Relaxed surfaces of Ca6SnO8 (Fm-3m)

Miller indices refer to the conventional cell with roughly a = 9.6 Å. A slab's termination, or an adsorbate's site, needn't be the most stable one. Unless it was free, the lattice is the bulk crystal's, which may come from another functional.

A (211) slab (24 Ca, 32 O and 4 Sn atoms), relaxed in RPBE:
60
Lattice="6.8658 0 0 0 16.8178 0 0 0 22.948" pbc="T T F"
Ca 5.107 0.351 7.641
O 1.955 4.559 7.704
Ca 5.135 8.943 7.703
O 5.115 4.565 7.808
O 6.54 10.537 8.201
Ca 0.136 5.669 8.506
O 3.593 1.389 8.62
Sn 3.51 5.531 8.594
O 6.772 1.261 8.703
O 3.493 9.938 8.708
Ca 0.079 14.073 8.707
Ca 1.764 2.715 9.072
O 4.981 7.109 9.079
O 5.325 15.51 9.276
Ca 1.542 10.799 9.436
Ca 5.166 2.935 9.503
O 2.062 6.797 9.489
Ca 4.999 11.284 9.697
O 1.45 15.433 9.669
Ca 3.334 16.816 10.346
Sn 6.841 0.024 10.421
O 3.566 4.381 10.356
O 6.794 12.72 10.443
O 0.093 4.24 10.465
Ca 3.455 8.367 10.491
O 3.309 12.499 10.8
O 1.517 1.171 11.255
O 5.304 1.171 11.321
Ca 1.844 5.52 11.438
Ca 5.072 14.091 11.446
Ca 5.277 5.692 11.51
Ca 1.639 13.939 11.502
O 1.871 10.041 11.627
O 4.95 10.04 11.693
O 6.742 15.53 12.148
Ca 0.022 2.845 12.457
O 3.526 6.972 12.483
Sn 3.408 11.187 12.527
O 3.361 15.31 12.505
O 0.133 6.831 12.592
Ca 6.767 11.214 12.602
O 4.883 12.597 13.279
Ca 1.567 16.746 13.251
Ca 1.733 8.277 13.445
Ca 4.974 0.413 13.512
O 5.495 4.415 13.459
O 1.892 12.519 13.672
O 1.549 4.103 13.869
Ca 5.197 8.497 13.876
O 0.06 1.274 14.24
O 3.339 9.951 14.245
Ca 3.512 13.957 14.241
O 0.16 9.823 14.328
Ca 3.569 5.543 14.442
Sn 0.077 5.681 14.354
O 3.107 0.675 14.747
O 1.682 6.647 15.14
Ca 1.702 2.269 15.245
O 5.388 6.653 15.244
Ca 1.674 10.861 15.307

A (211) slab with H added as an adsorbate (24 Ca, 1 H, 32 O and 4 Sn atoms), relaxed in RPBE with the first 34 atoms held:
61
Lattice="6.8658 0 0 0 16.8178 0 0 0 22.948" pbc="T T F"
Ca 5.107 0.351 6.391
O 1.955 4.559 6.454
Ca 5.135 8.943 6.453
O 5.115 4.565 6.558
O 6.54 10.537 6.951
Sn 3.51 5.531 7.344
Ca 0.136 5.669 7.256
O 3.593 1.389 7.37
O 6.772 1.261 7.453
O 3.493 9.938 7.458
Ca 0.079 14.073 7.457
Ca 1.764 2.715 7.822
O 4.981 7.109 7.829
O 5.325 15.51 8.026
O 2.062 6.797 8.239
Ca 1.542 10.799 8.186
Ca 5.166 2.935 8.253
Ca 4.999 11.284 8.447
O 1.45 15.433 8.419
O 3.566 4.381 9.106
Ca 3.334 16.816 9.096
Sn 6.841 0.024 9.171
O 0.093 4.24 9.215
Ca 3.455 8.367 9.241
O 6.794 12.72 9.193
O 3.309 12.499 9.55
O 1.517 1.171 10.005
O 5.304 1.171 10.071
Ca 1.844 5.52 10.188
Ca 5.072 14.091 10.196
Ca 5.277 5.692 10.26
Ca 1.639 13.939 10.252
O 1.871 10.041 10.377
O 4.95 10.04 10.443
O 6.742 15.54 10.905
Ca 6.852 2.77 11.167
O 3.504 6.936 11.314
Sn 3.406 11.215 11.272
O 3.376 15.31 11.322
O 0.169 6.797 11.42
Ca 6.763 11.256 11.355
O 4.897 12.575 12.021
Ca 1.58 16.741 12.022
Ca 1.716 8.402 12.108
O 5.424 4.402 12.193
Ca 4.961 0.369 12.268
O 1.903 12.486 12.343
Ca 5.173 8.585 12.685
O 1.521 4.241 12.768
O 0.051 1.314 12.961
O 3.311 9.94 13.004
Sn 6.858 5.618 13.09
O 0.173 9.807 13.097
Ca 3.532 13.9 13.063
Ca 3.603 5.526 13.181
O 3.102 0.841 13.429
Ca 1.648 2.257 14.06
O 5.423 6.627 14.074
O 1.664 6.727 14.082
Ca 1.672 10.966 14.082
H 1.299 7.176 14.86

A (211) slab with H added as an adsorbate (24 Ca, 1 H, 32 O and 4 Sn atoms), relaxed in RPBE with the first 34 atoms held:
61
Lattice="6.8658 0 0 0 16.8178 0 0 0 22.948" pbc="T T F"
Ca 5.107 0.351 6.391
O 1.955 4.559 6.454
Ca 5.135 8.943 6.453
O 5.115 4.565 6.558
O 6.54 10.537 6.951
Sn 3.51 5.531 7.344
Ca 0.136 5.669 7.256
O 3.593 1.389 7.37
O 6.772 1.261 7.453
O 3.493 9.938 7.458
Ca 0.079 14.073 7.457
Ca 1.764 2.715 7.822
O 4.981 7.109 7.829
O 5.325 15.51 8.026
O 2.062 6.797 8.239
Ca 1.542 10.799 8.186
Ca 5.166 2.935 8.253
Ca 4.999 11.284 8.447
O 1.45 15.433 8.419
O 3.566 4.381 9.106
Ca 3.334 16.816 9.096
Sn 6.841 0.024 9.171
O 0.093 4.24 9.215
Ca 3.455 8.367 9.241
O 6.794 12.72 9.193
O 3.309 12.499 9.55
O 1.517 1.171 10.005
O 5.304 1.171 10.071
Ca 1.844 5.52 10.188
Ca 5.072 14.091 10.196
Ca 5.277 5.692 10.26
Ca 1.639 13.939 10.252
O 1.871 10.041 10.377
O 4.95 10.04 10.443
O 6.742 15.543 10.912
Ca 0.038 2.777 11.158
O 3.544 6.962 11.307
Sn 3.39 11.22 11.269
Ca 6.781 11.28 11.346
O 3.376 15.299 11.309
O 0.115 6.85 11.392
O 4.891 12.575 12.014
Ca 1.599 16.731 12.019
Ca 1.714 8.367 12.205
Ca 5.003 0.356 12.26
O 5.498 4.497 12.332
O 1.894 12.494 12.349
O 1.627 4.165 12.506
Ca 5.17 8.641 12.468
O 0.089 1.327 12.953
O 3.313 9.947 12.993
Sn 0.17 5.63 13.056
O 0.15 9.826 13.074
Ca 3.533 13.902 13.06
Ca 3.516 5.556 13.177
O 3.141 0.809 13.418
Ca 1.729 2.29 13.977
O 1.628 6.622 14.005
O 5.388 6.729 14.128
Ca 1.659 10.951 14.083
H 5.758 7.095 14.946
